Relaxed structures from a DFT study of the etch step (*N)SiF3 + H2O(g) → *NH + SiF3(OH)(g) (H2O breaking the last Si-N back bond; once the site has reacted with 2 HF) on amorphous Si3N4 with 4.3 F and 4.3 NH per nm²

They can include metastable forms, forms that only their symmetry keeps from distorting, and reference structures, such as a clean host or a free molecule. Many lattices were held, and may come from another functional. Learned potentials proposed many of the starting structures, and made any amorphous part.

A slab (7 F, 22 H, 41 N, 1 O and 31 Si atoms), relaxed in r2SCAN+rVV10 with the first 39 atoms held:
102
Lattice="10.7284 0 0 0.5929 10.8538 0 0 0 25" pbc="T T F"
H 2.188 4.547 6
H 5.754 2.33 6.18
H 10.494 4.261 6.169
H 3.997 7.335 6.398
H 6.981 8.052 6.418
H 3.483 2.948 6.589
H 6.258 10.457 6.727
H 5.228 4.859 6.786
Si 1.007 4.577 6.898
H 1.956 8.568 7.009
H 10.335 1.802 7.179
N 3.734 6.919 7.282
Si 5.192 1.868 7.478
N 3.711 2.662 7.536
N 8.811 6.255 7.483
H 2.967 10.382 7.474
N 5.474 0.144 7.553
H 8.732 0.884 7.606
H 11.187 8.916 7.608
N 0.959 6.191 7.706
Si 7.428 7.49 7.714
N 8.138 0.096 7.828
Si 4.791 5.75 7.882
Si 2.231 7.385 7.867
N 10.335 8.554 8.019
N 1.193 3.546 8.275
Si 10.277 6.88 8.401
N 3.258 10.443 8.433
Si 10.619 2.415 8.501
N 6.178 6.616 8.522
Si 6.697 0.455 8.707
N 6.376 2.136 8.839
Si 2.889 3.427 8.774
Si 9.291 9.658 8.783
Si 8.696 4.95 8.914
N 7.897 8.588 8.904
N 9.094 3.269 8.985
N 3.942 4.813 9.137
N 2.371 7.853 9.543
N 0.539 1.168 9.622
Si 3.489 9.257 9.638
Si 2.26 0.792 9.657
Si 7.461 3.05 9.803
N 9.794 5.972 9.785
N 7.27 4.745 9.856
N 3.063 2.276 10.023
N 4.991 8.628 10.003
Si 6.656 8.901 10.047
Si 6.442 6.195 10.2
N 9.675 10.437 10.32
N 7.114 10.526 10.341
Si 3.945 5.077 10.829
Si 10.501 0.299 10.932
N 3.419 10.547 10.857
N 7.132 7.541 11.035
Si 1.978 7.069 11.104
N 5.037 6.274 11.231
N 2.311 5.344 11.286
N 7.675 2.543 11.425
Si 10.039 5.8 11.444
Si 8.431 10.313 11.514
Si 3.676 2.45 11.638
N 4.715 3.774 11.585
Si 4.702 7.912 11.602
N 11.113 7.116 11.716
N 10.496 4.139 11.773
N 0.987 9.817 11.799
N 3.053 7.984 12.132
N 4.762 1.244 12.209
N 10.138 1.416 12.209
Si 9.302 2.902 12.182
Si 4.503 10.615 12.224
Si 1.416 4.249 12.337
N 8.97 8.873 12.43
Si 6.448 1.771 12.486
H 5.048 4.074 12.498
N 8.745 6.031 12.543
Si 7.937 7.508 12.509
Si 10.669 8.602 12.495
N 5.471 9.194 12.488
N 2.291 2.799 12.599
N 7.396 0.414 12.877
H 9.657 0.871 12.929
Si 2.204 9.327 12.941
H 8.753 5.465 13.383
H 5.605 9.063 13.489
N 3.332 10.472 13.533
H 2.352 2.581 13.592
F 6.267 2.747 13.732
F 8.9 3.208 13.698
H 7.854 10.722 13.72
F 1.313 4.942 13.778
F 7.049 7.519 13.839
H 0.519 1.359 13.917
N 0.92 8.719 13.94
H 1.031 7.956 14.597
O 0.807 1.338 14.846
Si 3.125 0.117 15.094
F 3.398 1.664 15.234
H 0.146 0.815 15.314
F 5.175 10.371 15.385
F 2.831 10.386 16.249

A slab (7 F, 22 H, 41 N, 1 O and 31 Si atoms), relaxed in r2SCAN+rVV10 with the first 39 atoms held:
102
Lattice="10.7284 0 0 0.5929 10.8538 0 0 0 25" pbc="T T F"
H 2.188 4.547 6
H 5.754 2.33 6.18
H 10.494 4.261 6.169
H 3.997 7.335 6.398
H 6.981 8.052 6.418
H 3.483 2.948 6.589
H 6.258 10.457 6.727
H 5.228 4.859 6.786
Si 1.007 4.577 6.898
H 1.956 8.568 7.009
H 10.335 1.802 7.179
N 3.734 6.919 7.282
Si 5.192 1.868 7.478
N 3.711 2.662 7.536
N 8.811 6.255 7.483
H 2.967 10.382 7.474
N 5.474 0.144 7.553
H 8.732 0.884 7.606
H 11.187 8.916 7.608
N 0.959 6.191 7.706
Si 7.428 7.49 7.714
N 8.138 0.096 7.828
Si 4.791 5.75 7.882
Si 2.231 7.385 7.867
N 10.335 8.554 8.019
N 1.193 3.546 8.275
Si 10.277 6.88 8.401
N 3.258 10.443 8.433
Si 10.619 2.415 8.501
N 6.178 6.616 8.522
Si 6.697 0.455 8.707
N 6.376 2.136 8.839
Si 2.889 3.427 8.774
Si 9.291 9.658 8.783
Si 8.696 4.95 8.914
N 7.897 8.588 8.904
N 9.094 3.269 8.985
N 3.942 4.813 9.137
N 2.371 7.853 9.543
Si 2.255 0.795 9.65
N 0.535 1.153 9.604
Si 3.489 9.261 9.64
Si 7.467 3.049 9.806
N 9.794 5.969 9.786
N 7.271 4.746 9.861
N 3.052 2.282 10.025
N 4.991 8.635 10.013
Si 6.658 8.909 10.046
Si 6.44 6.197 10.201
N 9.68 10.43 10.318
N 7.123 10.529 10.346
Si 3.944 5.078 10.826
Si 10.51 0.279 10.931
N 3.427 10.559 10.851
N 7.111 7.554 11.049
Si 1.974 7.058 11.101
N 5.034 6.274 11.23
N 2.309 5.333 11.287
N 7.698 2.53 11.424
Si 10.037 5.787 11.445
Si 8.447 10.324 11.524
Si 3.693 2.456 11.624
N 4.723 3.781 11.577
Si 4.709 7.909 11.608
N 11.112 7.103 11.716
N 10.496 4.129 11.782
N 0.998 9.789 11.79
N 3.057 7.962 12.137
N 4.777 1.255 12.181
N 10.188 1.401 12.19
Si 9.321 2.86 12.195
Si 4.519 10.636 12.212
Si 1.417 4.23 12.335
N 8.97 8.868 12.423
Si 6.461 1.765 12.49
H 5.07 4.077 12.486
N 8.74 6.028 12.538
Si 7.938 7.509 12.511
Si 10.662 8.59 12.492
N 5.412 9.198 12.529
N 2.312 2.782 12.612
N 7.386 0.405 12.882
Si 2.197 9.269 12.939
H 10.159 0.954 13.101
H 2.086 0.547 13.424
H 8.722 5.446 13.367
H 5.62 9.081 13.515
N 3.268 10.563 13.508
H 2.41 2.614 13.615
F 6.273 2.764 13.718
F 8.934 3.165 13.715
F 1.332 4.905 13.787
F 7.046 7.523 13.837
H 7.89 10.748 13.751
N 0.907 8.705 13.935
H 1.012 7.984 14.636
F 5.385 10.743 14.91
O 2.336 1.147 15.448
F 3.374 9.095 15.503
Si 3.865 10.631 15.452
H 2.304 1.553 16.322
F 4.242 10.705 17.026

A slab (7 F, 22 H, 41 N, 1 O and 31 Si atoms), relaxed in r2SCAN+rVV10 with the first 39 atoms held:
102
Lattice="10.7284 0 0 0.5929 10.8538 0 0 0 25" pbc="T T F"
H 2.188 4.547 6
H 5.754 2.33 6.18
H 10.494 4.261 6.169
H 3.997 7.335 6.398
H 6.981 8.052 6.418
H 3.483 2.948 6.589
H 6.258 10.457 6.727
H 5.228 4.859 6.786
Si 1.007 4.577 6.898
H 1.956 8.568 7.009
H 10.335 1.802 7.179
N 3.734 6.919 7.282
Si 5.192 1.868 7.478
N 3.711 2.662 7.536
N 8.811 6.255 7.483
H 2.967 10.382 7.474
N 5.474 0.144 7.553
H 8.732 0.884 7.606
H 11.187 8.916 7.608
N 0.959 6.191 7.706
Si 7.428 7.49 7.714
N 8.138 0.096 7.828
Si 4.791 5.75 7.882
Si 2.231 7.385 7.867
N 10.335 8.554 8.019
N 1.193 3.546 8.275
Si 10.277 6.88 8.401
N 3.258 10.443 8.433
Si 10.619 2.415 8.501
N 6.178 6.616 8.522
Si 6.697 0.455 8.707
N 6.376 2.136 8.839
Si 2.889 3.427 8.774
Si 9.291 9.658 8.783
Si 8.696 4.95 8.914
N 7.897 8.588 8.904
N 9.094 3.269 8.985
N 3.942 4.813 9.137
N 2.371 7.853 9.543
N 0.535 1.153 9.606
Si 3.492 9.264 9.643
Si 2.255 0.79 9.654
Si 7.463 3.051 9.802
N 9.794 5.968 9.785
N 7.271 4.746 9.861
N 3.053 2.279 10.024
N 4.993 8.629 10.007
Si 6.658 8.91 10.05
Si 6.441 6.199 10.2
N 9.686 10.426 10.318
N 7.126 10.532 10.347
Si 3.945 5.079 10.826
Si 10.514 0.279 10.937
N 3.43 10.558 10.853
N 7.125 7.548 11.041
Si 1.975 7.065 11.102
N 5.037 6.273 11.234
N 2.31 5.336 11.287
N 7.681 2.537 11.428
Si 10.034 5.794 11.444
Si 8.454 10.316 11.522
Si 3.682 2.447 11.624
N 4.723 3.771 11.572
Si 4.702 7.915 11.605
N 11.111 7.105 11.717
N 10.489 4.135 11.786
N 0.992 9.798 11.816
N 3.053 7.967 12.138
N 4.755 1.248 12.22
N 10.173 1.409 12.186
Si 9.313 2.866 12.196
Si 1.413 4.24 12.331
Si 4.473 10.623 12.267
N 8.97 8.868 12.433
Si 6.451 1.741 12.462
H 5.075 4.084 12.472
N 8.736 6.028 12.54
Si 7.934 7.509 12.511
Si 10.666 8.59 12.5
N 5.439 9.197 12.51
N 2.306 2.795 12.609
N 7.391 0.403 12.879
Si 2.202 9.285 12.969
H 10.191 0.972 13.1
H 8.746 5.461 13.378
H 5.561 9.059 13.51
H 2.433 2.642 13.607
N 3.334 10.421 13.575
F 6.26 2.716 13.747
F 8.918 3.172 13.716
H 7.869 10.722 13.73
F 1.325 4.913 13.787
F 7.045 7.513 13.843
H 2.318 0.363 14.037
N 0.906 8.681 13.95
H 1.009 7.913 14.601
H 4.752 2.39 14.808
O 4.065 1.929 15.315
F 6.033 10.53 15.308
Si 4.565 0.669 16.175
F 3.906 10.77 16.731
F 5.471 1.084 17.386

A slab (7 F, 22 H, 41 N, 1 O and 31 Si atoms), relaxed in r2SCAN+rVV10 with the first 39 atoms held:
102
Lattice="10.7284 0 0 0.5929 10.8538 0 0 0 25" pbc="T T F"
H 2.188 4.547 6
H 5.754 2.33 6.18
H 10.494 4.261 6.169
H 3.997 7.335 6.398
H 6.981 8.052 6.418
H 3.483 2.948 6.589
H 6.258 10.457 6.727
H 5.228 4.859 6.786
Si 1.007 4.577 6.898
H 1.956 8.568 7.009
H 10.335 1.802 7.179
N 3.734 6.919 7.282
Si 5.192 1.868 7.478
N 3.711 2.662 7.536
N 8.811 6.255 7.483
H 2.967 10.382 7.474
N 5.474 0.144 7.553
H 8.732 0.884 7.606
H 11.187 8.916 7.608
N 0.959 6.191 7.706
Si 7.428 7.49 7.714
N 8.138 0.096 7.828
Si 4.791 5.75 7.882
Si 2.231 7.385 7.867
N 10.335 8.554 8.019
N 1.193 3.546 8.275
Si 10.277 6.88 8.401
N 3.258 10.443 8.433
Si 10.619 2.415 8.501
N 6.178 6.616 8.522
Si 6.697 0.455 8.707
N 6.376 2.136 8.839
Si 2.889 3.427 8.774
Si 9.291 9.658 8.783
Si 8.696 4.95 8.914
N 7.897 8.588 8.904
N 9.094 3.269 8.985
N 3.942 4.813 9.137
N 2.371 7.853 9.543
Si 2.259 0.789 9.646
N 0.538 1.161 9.61
Si 3.487 9.259 9.639
Si 7.464 3.052 9.804
N 9.791 5.973 9.788
N 7.267 4.749 9.852
N 3.094 2.251 9.992
N 4.988 8.632 10.002
Si 6.654 8.911 10.047
Si 6.44 6.199 10.201
N 9.668 10.434 10.318
N 7.113 10.533 10.347
Si 3.927 5.085 10.829
Si 10.487 0.302 10.928
N 3.408 10.547 10.865
N 7.113 7.554 11.047
Si 1.97 7.066 11.094
N 5.033 6.271 11.227
N 2.293 5.351 11.269
N 7.672 2.571 11.433
Si 10.023 5.802 11.451
Si 8.428 10.319 11.529
Si 3.633 2.44 11.633
Si 4.707 7.91 11.598
N 4.62 3.791 11.656
N 11.109 7.115 11.714
N 10.475 4.154 11.807
N 0.978 9.815 11.794
N 3.051 7.975 12.124
N 4.749 1.254 12.187
N 10.177 1.428 12.193
Si 9.298 2.884 12.196
Si 4.502 10.629 12.233
Si 1.406 4.268 12.338
N 8.978 8.872 12.426
Si 6.435 1.768 12.483
N 8.732 6.045 12.549
Si 7.931 7.524 12.517
Si 10.663 8.597 12.473
N 5.441 9.2 12.495
N 2.214 2.775 12.555
H 4.963 4.078 12.568
H 1.524 2.032 12.684
N 7.311 0.371 12.865
Si 2.207 9.314 12.902
H 10.04 0.95 13.096
H 8.718 5.459 13.374
H 5.661 9.069 13.478
N 3.294 10.494 13.526
F 6.27 2.742 13.734
F 8.911 3.159 13.725
H 7.764 0.212 13.762
F 1.349 5.012 13.757
F 7.036 7.537 13.843
N 0.93 8.702 13.936
H 1.07 7.892 14.531
H 10.716 10.164 14.747
O 9.564 0.118 14.784
Si 2.708 0.274 15.077
F 4.048 1.049 15.342
H 9.966 0.691 15.445
F 1.51 1.266 15.351
F 3.162 10.002 16.172

A slab (7 F, 22 H, 41 N, 1 O and 31 Si atoms), relaxed in r2SCAN+rVV10 with the first 39 atoms held:
102
Lattice="10.7284 0 0 0.5929 10.8538 0 0 0 25" pbc="T T F"
H 2.188 4.547 6
H 5.754 2.33 6.18
H 10.494 4.261 6.169
H 3.997 7.335 6.398
H 6.981 8.052 6.418
H 3.483 2.948 6.589
H 6.258 10.457 6.727
H 5.228 4.859 6.786
Si 1.007 4.577 6.898
H 1.956 8.568 7.009
H 10.335 1.802 7.179
N 3.734 6.919 7.282
Si 5.192 1.868 7.478
N 3.711 2.662 7.536
N 8.811 6.255 7.483
H 2.967 10.382 7.474
N 5.474 0.144 7.553
H 8.732 0.884 7.606
H 11.187 8.916 7.608
N 0.959 6.191 7.706
Si 7.428 7.49 7.714
N 8.138 0.096 7.828
Si 4.791 5.75 7.882
Si 2.231 7.385 7.867
N 10.335 8.554 8.019
N 1.193 3.546 8.275
Si 10.277 6.88 8.401
N 3.258 10.443 8.433
Si 10.619 2.415 8.501
N 6.178 6.616 8.522
Si 6.697 0.455 8.707
N 6.376 2.136 8.839
Si 2.889 3.427 8.774
Si 9.291 9.658 8.783
Si 8.696 4.95 8.914
N 7.897 8.588 8.904
N 9.094 3.269 8.985
N 3.942 4.813 9.137
N 2.371 7.853 9.543
Si 2.252 0.786 9.649
N 0.535 1.135 9.581
Si 3.491 9.257 9.638
Si 7.466 3.048 9.803
N 9.791 5.974 9.786
N 7.269 4.744 9.857
N 3.047 2.274 10.023
N 4.989 8.624 9.998
Si 6.653 8.909 10.049
Si 6.444 6.197 10.2
N 9.652 10.442 10.324
N 7.106 10.534 10.349
Si 3.945 5.078 10.827
Si 10.476 0.288 10.91
N 3.418 10.549 10.86
N 7.118 7.55 11.043
Si 1.978 7.066 11.094
N 5.039 6.269 11.232
N 2.31 5.345 11.274
N 7.69 2.537 11.424
Si 10.033 5.808 11.447
Si 8.418 10.308 11.54
Si 3.659 2.447 11.632
N 4.689 3.773 11.597
Si 4.711 7.909 11.6
N 0.389 7.116 11.709
N 10.494 4.162 11.796
N 0.991 9.814 11.78
N 3.057 7.974 12.124
N 4.744 1.255 12.223
N 10.181 1.449 12.162
Si 9.292 2.893 12.178
Si 4.498 10.622 12.232
Si 1.412 4.271 12.328
N 8.98 8.86 12.412
Si 6.448 1.75 12.495
H 5.049 4.065 12.502
N 8.738 6.036 12.542
Si 7.936 7.513 12.513
Si 10.668 8.602 12.473
N 5.452 9.202 12.484
H 0.382 1.629 12.563
N 2.246 2.78 12.589
N 7.311 0.354 12.881
Si 2.203 9.309 12.912
H 8.73 5.452 13.37
H 5.702 9.087 13.462
N 3.301 10.471 13.536
H 2.366 2.626 13.59
F 6.282 2.748 13.725
F 8.907 3.222 13.694
H 7.772 0.18 13.779
F 1.368 4.946 13.782
F 7.037 7.527 13.835
N 0.926 8.697 13.924
H 9.76 0.693 14.086
H 1.051 7.909 14.549
H 10.575 10.239 14.831
O 9.452 0.199 14.862
Si 2.978 0.083 15.122
F 2.625 1.607 15.35
F 5.103 10.792 15.467
F 2.743 10.096 16.153

A slab (7 F, 22 H, 41 N, 1 O and 31 Si atoms), relaxed in r2SCAN+rVV10 with the first 39 atoms held:
102
Lattice="10.7284 0 0 0.5929 10.8538 0 0 0 25" pbc="T T F"
H 2.188 4.547 6
H 5.754 2.33 6.18
H 10.494 4.261 6.169
H 3.997 7.335 6.398
H 6.981 8.052 6.418
H 3.483 2.948 6.589
H 6.258 10.457 6.727
H 5.228 4.859 6.786
Si 1.007 4.577 6.898
H 1.956 8.568 7.009
H 10.335 1.802 7.179
N 3.734 6.919 7.282
Si 5.192 1.868 7.478
N 3.711 2.662 7.536
N 8.811 6.255 7.483
H 2.967 10.382 7.474
N 5.474 0.144 7.553
H 8.732 0.884 7.606
H 11.187 8.916 7.608
N 0.959 6.191 7.706
Si 7.428 7.49 7.714
N 8.138 0.096 7.828
Si 4.791 5.75 7.882
Si 2.231 7.385 7.867
N 10.335 8.554 8.019
N 1.193 3.546 8.275
Si 10.277 6.88 8.401
N 3.258 10.443 8.433
Si 10.619 2.415 8.501
N 6.178 6.616 8.522
Si 6.697 0.455 8.707
N 6.376 2.136 8.839
Si 2.889 3.427 8.774
Si 9.291 9.658 8.783
Si 8.696 4.95 8.914
N 7.897 8.588 8.904
N 9.094 3.269 8.985
N 3.942 4.813 9.137
N 2.371 7.853 9.543
N 0.534 1.149 9.594
Si 3.49 9.258 9.636
Si 2.251 0.791 9.652
Si 7.462 3.05 9.804
N 9.79 5.976 9.787
N 7.271 4.747 9.86
N 3.067 2.268 10.015
N 4.993 8.632 10.002
Si 6.659 8.914 10.05
Si 6.444 6.198 10.2
N 9.677 10.428 10.318
N 7.121 10.537 10.346
Si 3.941 5.075 10.828
Si 10.495 0.302 10.932
N 3.411 10.546 10.863
N 7.121 7.553 11.044
Si 1.974 7.058 11.094
N 5.036 6.27 11.229
N 2.303 5.336 11.28
N 7.671 2.539 11.427
Si 10.024 5.802 11.448
Si 8.445 10.336 11.529
Si 3.654 2.448 11.638
N 4.694 3.771 11.595
Si 4.71 7.909 11.596
N 11.111 7.115 11.711
N 10.471 4.151 11.789
N 0.987 9.814 11.801
N 3.055 7.966 12.126
N 4.739 1.253 12.229
N 10.143 1.414 12.17
Si 9.299 2.869 12.193
Si 4.495 10.621 12.228
Si 1.394 4.25 12.33
N 8.974 8.882 12.438
Si 6.436 1.771 12.491
H 5.022 4.07 12.51
Si 7.934 7.525 12.514
Si 10.664 8.6 12.476
N 5.455 9.199 12.488
N 2.259 2.797 12.578
N 8.738 6.049 12.551
N 7.346 0.401 12.877
Si 2.209 9.304 12.91
H 10.353 1.07 13.115
H 8.72 5.456 13.372
H 2.155 2.412 13.511
H 5.64 9.069 13.479
N 3.31 10.459 13.54
F 6.27 2.751 13.739
F 8.92 3.184 13.716
F 1.31 4.95 13.774
F 7.041 7.541 13.844
H 7.971 10.798 13.777
N 0.927 8.687 13.938
H 1.063 7.869 14.524
O 10.721 0.473 14.849
H 11.25 10.346 14.796
Si 3.034 0.063 15.118
F 2.74 1.585 15.406
F 5.184 10.75 15.378
H 10.15 0.761 15.568
F 2.893 10.039 16.195

A slab (7 F, 20 H, 41 N and 31 Si atoms), relaxed in r2SCAN+rVV10 with the first 39 atoms held:
99
Lattice="10.7284 0 0 0.5929 10.8538 0 0 0 25" pbc="T T F"
H 2.188 4.547 6
H 5.754 2.33 6.18
H 10.494 4.261 6.169
H 3.997 7.335 6.398
H 6.981 8.052 6.418
H 3.483 2.948 6.589
H 6.258 10.457 6.727
H 5.228 4.859 6.786
Si 1.007 4.577 6.898
H 1.956 8.568 7.009
H 10.335 1.802 7.179
N 3.734 6.919 7.282
Si 5.192 1.868 7.478
N 3.711 2.662 7.536
N 8.811 6.255 7.483
H 2.967 10.382 7.474
N 5.474 0.144 7.553
H 8.732 0.884 7.606
H 11.187 8.916 7.608
N 0.959 6.191 7.706
Si 7.428 7.49 7.714
N 8.138 0.096 7.828
Si 4.791 5.75 7.882
Si 2.231 7.385 7.867
N 10.335 8.554 8.019
N 1.193 3.546 8.275
Si 10.277 6.88 8.401
N 3.258 10.443 8.433
Si 10.619 2.415 8.501
N 6.178 6.616 8.522
Si 6.697 0.455 8.707
N 6.376 2.136 8.839
Si 2.889 3.427 8.774
Si 9.291 9.658 8.783
Si 8.696 4.95 8.914
N 7.897 8.588 8.904
N 9.094 3.269 8.985
N 3.942 4.813 9.137
N 2.371 7.853 9.543
Si 2.264 0.791 9.644
N 0.541 1.162 9.608
Si 3.483 9.261 9.643
Si 7.466 3.049 9.802
N 9.79 5.973 9.788
N 7.268 4.746 9.859
N 3.099 2.251 9.991
N 4.988 8.639 10.007
Si 6.654 8.91 10.044
Si 6.437 6.197 10.202
N 9.667 10.448 10.317
N 7.113 10.532 10.343
Si 3.919 5.09 10.829
Si 10.499 0.294 10.923
N 3.409 10.554 10.864
N 7.109 7.556 11.046
Si 1.959 7.076 11.099
N 5.028 6.274 11.226
N 2.286 5.359 11.267
N 7.679 2.543 11.426
Si 10.018 5.809 11.453
Si 8.431 10.333 11.521
Si 3.631 2.443 11.636
Si 4.702 7.915 11.599
N 4.615 3.796 11.659
N 11.095 7.126 11.715
N 10.468 4.156 11.808
N 0.979 9.805 11.78
N 3.048 7.98 12.124
N 4.745 1.255 12.2
N 10.203 1.431 12.191
Si 9.301 2.882 12.202
Si 4.486 10.633 12.246
Si 1.402 4.275 12.337
N 8.96 8.887 12.432
Si 6.432 1.78 12.488
N 2.204 2.778 12.544
N 8.724 6.05 12.549
Si 7.923 7.529 12.517
Si 10.654 8.608 12.495
N 5.432 9.203 12.515
H 1.501 2.041 12.635
H 4.95 4.086 12.573
N 7.372 0.422 12.873
Si 2.194 9.31 12.914
H 10.125 0.964 13.092
H 8.721 5.473 13.381
H 5.566 9.047 13.51
N 3.281 10.496 13.529
F 6.26 2.767 13.725
F 8.908 3.157 13.725
F 1.348 5.014 13.756
F 7.034 7.543 13.848
H 7.96 10.792 13.759
N 0.917 8.727 13.933
H 1.025 7.975 14.602
Si 2.49 0.403 15.013
F 1.146 1.224 15.089
F 3.695 1.374 15.286
F 3.029 10.223 16.2

A slab (4 F, 21 H, 41 N and 30 Si atoms), relaxed in r2SCAN+rVV10 with the first 39 atoms held:
96
Lattice="10.7284 0 0 0.5929 10.8538 0 0 0 25" pbc="T T F"
H 2.188 4.547 6
H 5.754 2.33 6.18
H 10.494 4.261 6.169
H 3.997 7.335 6.398
H 6.981 8.052 6.418
H 3.483 2.948 6.589
H 6.258 10.457 6.727
H 5.228 4.859 6.786
Si 1.007 4.577 6.898
H 1.956 8.568 7.009
H 10.335 1.802 7.179
N 3.734 6.919 7.282
Si 5.192 1.868 7.478
N 3.711 2.662 7.536
N 8.811 6.255 7.483
H 2.967 10.382 7.474
N 5.474 0.144 7.553
H 8.732 0.884 7.606
H 11.187 8.916 7.608
N 0.959 6.191 7.706
Si 7.428 7.49 7.714
N 8.138 0.096 7.828
Si 4.791 5.75 7.882
Si 2.231 7.385 7.867
N 10.335 8.554 8.019
N 1.193 3.546 8.275
Si 10.277 6.88 8.401
N 3.258 10.443 8.433
Si 10.619 2.415 8.501
N 6.178 6.616 8.522
Si 6.697 0.455 8.707
N 6.376 2.136 8.839
Si 2.889 3.427 8.774
Si 9.291 9.658 8.783
Si 8.696 4.95 8.914
N 7.897 8.588 8.904
N 9.094 3.269 8.985
N 3.942 4.813 9.137
N 2.371 7.853 9.543
Si 2.265 0.792 9.649
N 0.541 1.163 9.607
Si 3.485 9.261 9.642
Si 7.466 3.05 9.801
N 9.791 5.971 9.786
N 7.269 4.746 9.859
N 3.095 2.256 10
N 4.989 8.637 10.007
Si 6.654 8.909 10.046
Si 6.437 6.198 10.201
N 9.67 10.449 10.314
N 7.115 10.531 10.343
Si 3.928 5.088 10.828
Si 10.502 0.296 10.923
N 3.409 10.55 10.865
N 7.119 7.551 11.041
Si 1.965 7.073 11.102
N 5.029 6.279 11.228
N 2.295 5.351 11.279
N 7.683 2.545 11.426
Si 10.022 5.803 11.448
Si 8.435 10.329 11.516
Si 3.65 2.447 11.64
N 4.649 3.793 11.634
Si 4.693 7.919 11.602
N 11.099 7.117 11.713
N 10.472 4.149 11.798
N 0.972 9.802 11.778
N 3.043 7.981 12.129
N 4.759 1.255 12.202
N 10.201 1.428 12.192
Si 9.307 2.879 12.196
Si 4.484 10.637 12.25
Si 1.403 4.269 12.34
N 8.962 8.883 12.43
Si 6.442 1.777 12.48
H 4.977 4.088 12.549
N 8.728 6.044 12.548
Si 7.927 7.523 12.511
Si 10.658 8.601 12.488
N 5.445 9.204 12.507
N 2.253 2.808 12.581
N 7.386 0.422 12.871
H 1.669 2.036 12.894
Si 2.187 9.331 12.921
H 10.08 0.938 13.075
H 8.729 5.468 13.38
H 5.589 9.045 13.5
N 3.252 10.548 13.478
F 6.269 2.753 13.732
F 8.918 3.159 13.723
H 7.949 10.771 13.745
F 1.304 5.009 13.762
F 7.042 7.536 13.849
N 0.914 8.711 13.931
H 3.44 10.649 14.467
H 1.035 7.923 14.555

A slab (4 F, 21 H, 41 N and 30 Si atoms), relaxed in r2SCAN+rVV10 with the first 39 atoms held:
96
Lattice="10.7284 0 0 0.5929 10.8538 0 0 0 25" pbc="T T F"
H 2.188 4.547 6
H 5.754 2.33 6.18
H 10.494 4.26 6.169
H 3.997 7.335 6.398
H 6.981 8.052 6.418
H 3.483 2.948 6.589
H 6.258 10.457 6.727
H 5.228 4.858 6.786
Si 1.007 4.578 6.898
H 1.956 8.568 7.009
H 10.335 1.802 7.178
N 3.734 6.919 7.282
Si 5.192 1.868 7.478
N 3.711 2.662 7.536
N 8.811 6.255 7.483
H 2.967 10.382 7.474
N 5.474 0.144 7.553
H 8.732 0.884 7.606
H 11.187 8.916 7.608
N 0.959 6.191 7.706
Si 7.428 7.49 7.714
N 8.138 0.096 7.828
Si 4.791 5.75 7.882
Si 2.231 7.385 7.867
N 10.335 8.554 8.019
N 1.193 3.546 8.276
Si 10.277 6.88 8.401
N 3.258 10.443 8.433
Si 10.619 2.415 8.501
N 6.178 6.616 8.522
Si 6.696 0.455 8.708
N 6.376 2.136 8.84
Si 2.89 3.427 8.774
Si 9.291 9.658 8.783
Si 8.696 4.95 8.914
N 7.897 8.588 8.904
N 9.094 3.269 8.985
N 3.942 4.813 9.137
N 2.371 7.853 9.543
N 0.534 1.146 9.593
Si 3.49 9.259 9.64
Si 2.253 0.787 9.653
Si 7.466 3.052 9.801
N 9.794 5.97 9.787
N 7.27 4.747 9.857
N 3.064 2.269 10.011
N 4.992 8.628 10.001
Si 6.656 8.912 10.053
Si 6.444 6.2 10.201
N 9.664 10.432 10.315
N 7.118 10.536 10.352
Si 3.945 5.078 10.827
Si 10.487 0.282 10.916
N 3.417 10.548 10.864
N 7.126 7.551 11.044
Si 1.976 7.061 11.098
N 5.039 6.272 11.233
N 2.308 5.334 11.283
N 7.689 2.545 11.425
Si 10.031 5.798 11.448
Si 8.439 10.311 11.534
Si 3.668 2.444 11.622
N 4.7 3.772 11.59
Si 4.702 7.912 11.599
N 11.115 7.105 11.717
N 10.483 4.145 11.798
N 0.992 9.802 11.773
N 3.053 7.967 12.126
N 4.756 1.255 12.204
N 10.106 1.386 12.182
Si 9.297 2.872 12.193
Si 4.488 10.631 12.249
Si 1.407 4.249 12.331
N 8.986 8.869 12.431
Si 6.441 1.758 12.472
H 5.033 4.068 12.504
N 8.736 6.035 12.545
Si 7.943 7.518 12.512
Si 10.677 8.598 12.486
N 5.45 9.203 12.489
N 2.265 2.784 12.569
N 7.292 0.352 12.872
Si 2.204 9.321 12.914
H 10.715 1.23 12.979
H 8.729 5.452 13.372
H 2.213 2.397 13.504
H 5.684 9.065 13.467
N 3.267 10.534 13.494
F 6.294 2.73 13.733
F 8.929 3.187 13.721
H 7.696 0.165 13.777
F 1.333 4.92 13.791
F 7.055 7.535 13.848
N 0.935 8.698 13.927
H 1.061 7.897 14.534
H 3.524 10.507 14.474
